Relaxed surfaces of Bi3S4Cl (P21/m)

Miller indices refer to the conventional cell with roughly a = 10.1 Å, b = 4.0 Å, c = 11.2 Å, beta = 111.2°. A slab's termination, or an adsorbate's site, needn't be the most stable one. Unless it was free, the lattice is the bulk crystal's, which may come from another functional.

A (100) slab (12 Bi, 4 Cl and 16 S atoms), relaxed in r2SCAN with the first 16 atoms held:
32
Lattice="3.9849 0 0 0 11.1848 0 0 0 32.9724" pbc="T T F"
S 0.996 2.145 12.178
S 2.989 7.648 13.099
Bi 0.996 5.853 13.691
Cl 0.996 10.452 14.12
Cl 2.989 4.259 15.005
Bi 2.989 8.857 15.433
S 0.996 7.063 16.026
S 2.989 1.381 16.946
Bi 0.996 3.113 17.585
S 0.996 9.749 17.989
S 2.989 4.968 18.881
Bi 2.989 11.097 19.162
Bi 0.996 7.139 19.68
S 0.996 2.084 19.961
S 2.989 8.488 20.852
Bi 2.989 3.939 21.256
S 2.989 9.069 7.152
Bi 0.996 10.684 7.962
S 0.996 6.093 8.083
S 2.989 1.461 9.164
Bi 2.989 7.322 9.267
Bi 0.996 3.579 9.976
S 0.996 9.712 10.296
S 2.989 4.98 11.11
Bi 2.989 0.378 11.53
S 0.996 5.675 21.893
S 2.989 11.079 22.777
Bi 0.996 9.22 23.48
Cl 0.996 2.823 23.848
Cl 2.989 7.772 24.737
Bi 2.989 1.077 25.016
S 0.996 10.576 25.757

A (101) slab (12 Bi, 4 Cl and 16 S atoms), relaxed in r2SCAN:
32
Lattice="3.9849 0 0 0 17.6299 0 0 0 24.776" pbc="T T F"
Cl 0.996 3.063 7.204
S 2.989 14.358 7.669
S 2.989 0.128 7.801
Bi 0.996 12.647 7.809
Bi 0.996 8.14 8.284
S 2.989 10.343 8.291
S 2.989 6.34 8.58
Bi 2.989 2.429 9.03
Bi 0.996 16.631 9.262
S 0.996 12.624 10.394
S 0.996 1.24 10.59
S 0.996 8.564 10.795
S 0.996 4.527 10.875
Bi 2.989 10.79 10.859
Bi 2.989 6.24 11.29
Cl 2.989 15.893 11.304
Bi 0.996 3.093 13.486
Cl 0.996 11.07 13.472
S 2.989 4.806 13.901
Bi 0.996 16.172 13.917
S 2.989 0.768 13.981
S 2.989 8.092 14.186
S 2.989 14.339 14.381
Bi 2.989 10.332 15.514
Bi 0.996 6.903 15.746
S 0.996 2.993 16.196
Bi 2.989 1.193 16.492
S 0.996 16.62 16.485
S 0.996 9.205 16.975
Bi 2.989 14.315 16.967
S 0.996 12.604 17.107
Cl 2.989 6.27 17.572

A (201) slab (18 Bi, 6 Cl and 24 S atoms), relaxed in r2SCAN with the first 18 atoms held:
48
Lattice="3.9849 0 0 0 27.6584 0 0 0 27.3587" pbc="T T F"
Bi 2.989 6.998 11.724
S 0.996 9.312 11.709
Bi 2.989 11.503 12.27
S 0.996 13.349 12.26
Bi 0.996 17.353 12.373
Bi 2.989 20.777 12.949
S 2.989 24.781 13.063
Bi 0.996 26.627 13.052
S 2.989 1.16 13.614
Bi 0.996 3.474 13.599
S 0.996 19.306 14.134
S 2.989 5.148 14.223
Cl 2.989 16.321 14.163
S 0.996 22.51 15.029
S 2.989 8.353 15.118
Cl 0.996 11.337 15.088
S 0.996 26.498 15.638
Bi 2.989 24.184 15.653
S 2.989 1.643 7.243
Cl 0.996 4.632 7.208
Bi 0.996 0.324 8.534
Bi 2.989 3.71 8.894
S 2.989 7.602 9.105
Bi 0.996 9.45 9.179
S 2.989 11.575 9.674
Bi 0.996 13.983 9.734
S 2.989 15.643 10.03
S 0.996 2.226 10.211
Cl 2.989 26.796 10.248
S 0.996 5.334 11.092
S 2.989 18.801 11.219
Cl 0.996 21.794 11.27
Bi 2.989 1.025 16.14
S 0.996 2.86 16.207
Bi 0.996 6.871 16.398
Bi 2.989 10.25 16.913
S 2.989 14.453 16.916
Bi 0.996 16.364 16.914
S 2.989 18.496 17.451
Bi 0.996 21.004 17.636
Cl 2.989 5.833 18.043
S 0.996 8.832 18.1
S 2.989 22.62 18.256
S 0.996 12.087 19.066
Bi 2.989 13.774 19.393
S 0.996 16.165 19.497
Bi 2.989 18.318 19.984
S 0.996 20.149 20.195

A (30-1) slab (18 Bi, 6 Cl and 24 S atoms), relaxed in r2SCAN with the first 24 atoms held:
48
Lattice="3.9849 0 0 0 31.5612 0 0 0 27.3756" pbc="T T F"
S 0.996 25.694 11.547
Bi 2.989 27.583 11.536
Bi 0.996 14 11.603
Bi 0.996 21.455 11.814
Bi 2.989 10.469 12.118
Bi 2.989 17.925 12.329
Bi 0.996 4.342 12.397
S 2.989 6.231 12.385
S 2.989 14.922 13.134
Cl 2.989 2.42 13.155
S 0.996 11.921 13.259
S 2.989 22.821 13.618
S 0.996 19.745 13.758
S 2.989 30.645 14.117
Cl 0.996 8.585 14.22
S 0.996 27.645 14.242
S 0.996 4.774 14.99
Bi 2.989 6.663 14.979
Bi 0.996 24.641 15.046
Bi 0.996 0.536 15.258
Bi 2.989 21.111 15.561
Bi 0.996 14.983 15.84
S 2.989 16.873 15.829
Bi 2.989 28.567 15.772
S 2.989 8.685 7.431
Bi 0.996 10.224 8.477
S 2.989 27.146 8.925
Bi 0.996 25.308 9.038
S 0.996 5.059 9.413
Bi 2.989 6.843 9.544
Cl 2.989 23.302 9.571
S 2.989 11.917 10
S 0.996 8.818 10.602
S 2.989 19.989 10.678
Cl 0.996 29.395 10.834
S 0.996 16.905 10.864
Cl 2.989 13.171 16.542
S 2.989 25.661 16.511
S 0.996 22.578 16.698
S 2.989 2.187 16.774
S 0.996 30.649 17.375
Bi 0.996 4.162 17.831
Cl 0.996 19.264 17.805
S 2.989 5.946 17.963
Bi 2.989 17.258 18.337
S 0.996 15.42 18.45
Bi 2.989 0.781 18.899
S 0.996 2.32 19.944
